Relaxed point defects in TaN3Be3 (P-6m2)

Each is one defect in a periodic cell, named by the atoms that it adds and removes. Nearby atoms may have rearranged, and its site needn't be the most stable one. Unless it was free, the lattice is the bulk crystal's, which may come from another functional.

One N vacancy (Be48N47Ta16, net moment 1 μB), relaxed in r2SCANh:
111
Lattice="-8.6657 5.0032 0 10.11 -12.5079 7.6033 -10.11 12.5079 7.6033" pbc="T T T"
Ta -8.626 5.013 0.039
N -2.917 1.673 1.451
N -7.197 4.147 1.457
Be 0.003 -1.682 2.144
Be -4.351 0.835 2.146
Be -1.591 0.791 2.128
Be -5.767 3.319 2.142
Be -2.891 3.337 2.144
Be -7.095 5.764 2.112
Be 4.333 -5.838 3.818
N 1.446 -4.173 3.81
Be 0.003 -3.338 3.839
N -2.887 -1.668 3.802
N 0.004 -1.668 3.801
Be -1.439 -0.837 3.782
N -4.337 0.832 3.811
N -1.446 0.841 3.774
Be -5.781 1.666 3.833
Be -2.9 1.676 3.837
N -5.775 3.334 3.806
N -2.894 3.338 3.81
Be -7.222 4.165 3.796
Be -4.336 4.171 3.8
N -7.223 5.838 3.773
Be -8.665 6.67 3.764
Be -10.123 9.179 3.837
N -12.997 10.839 3.806
Be 1.455 -4.184 5.48
Be -2.882 -1.661 5.463
Be 0.004 -1.662 5.463
Be -4.35 0.828 5.478
Be -1.438 0.836 5.455
Be -5.781 3.335 5.467
Be -2.9 3.342 5.473
Be -7.226 5.84 5.452
Be -8.664 8.333 5.455
Be -13.001 10.844 5.467
N 5.785 -8.343 6.141
N 0.007 -3.319 6.138
N -1.441 -0.826 6.146
N -5.781 1.671 6.15
N -2.89 1.666 6.144
N -7.22 4.174 6.149
N -8.666 6.671 6.14
N -5.78 6.667 6.149
N -10.109 9.174 6.144
N -11.559 11.675 6.15
N -15.892 14.169 6.146
N 1.454 -5.843 6.167
N 4.338 -5.839 6.151
N -4.334 4.17 6.164
Ta 4.349 -7.514 7.593
Ta -0.02 -4.991 7.605
Ta 2.9 -5.042 7.642
Ta -1.442 -2.497 7.598
Ta 1.438 -2.51 7.596
Ta -2.884 -0.002 7.604
Ta -4.34 2.496 7.607
Ta -8.664 5.007 7.601
Ta -5.777 5.003 7.603
Ta -10.112 7.506 7.6
Ta -7.224 7.502 7.601
Ta -11.553 10.015 7.607
Ta -8.661 10.004 7.604
Ta -12.994 12.518 7.596
Ta -14.446 15.005 7.598
N -1.437 -0.829 9.049
N -4.33 4.168 9.05
N -15.888 14.167 9.049
N 5.782 -8.342 9.057
N 4.365 -5.847 9.06
N -0.019 -3.314 9.054
N -5.774 1.659 9.071
N -2.885 1.668 9.053
N -7.22 4.167 9.051
N -8.665 6.671 9.054
N -5.774 6.671 9.051
N -10.108 9.169 9.053
N -11.545 11.676 9.071
Be 1.409 -4.021 9.731
Be -2.87 -1.668 9.745
Be -0.01 -1.653 9.749
Be -4.319 0.838 9.747
Be -1.445 0.837 9.748
Be -5.771 3.349 9.746
Be -7.221 5.837 9.744
Be -8.669 8.338 9.748
Be -13.007 10.828 9.746
Be -2.883 3.332 9.75
Be 4.336 -5.835 11.399
N 1.438 -4.172 11.377
N -0.001 -1.663 11.414
Be -1.445 -0.83 11.436
N -4.331 0.831 11.405
N -1.441 0.834 11.413
Be -5.772 1.665 11.386
Be -2.885 1.667 11.442
N -5.776 3.334 11.406
N -2.886 3.334 11.412
Be -7.221 4.17 11.421
Be -4.329 4.167 11.436
N -7.22 5.836 11.408
Be -8.664 6.67 11.412
Be -0.004 -1.651 13.081
Be -4.336 0.828 13.066
Be -1.426 0.832 13.083
Be -5.78 3.326 13.066
Be -2.882 3.332 13.076
Be -7.229 5.841 13.074
N -2.899 1.654 13.741
N -7.218 4.166 13.754
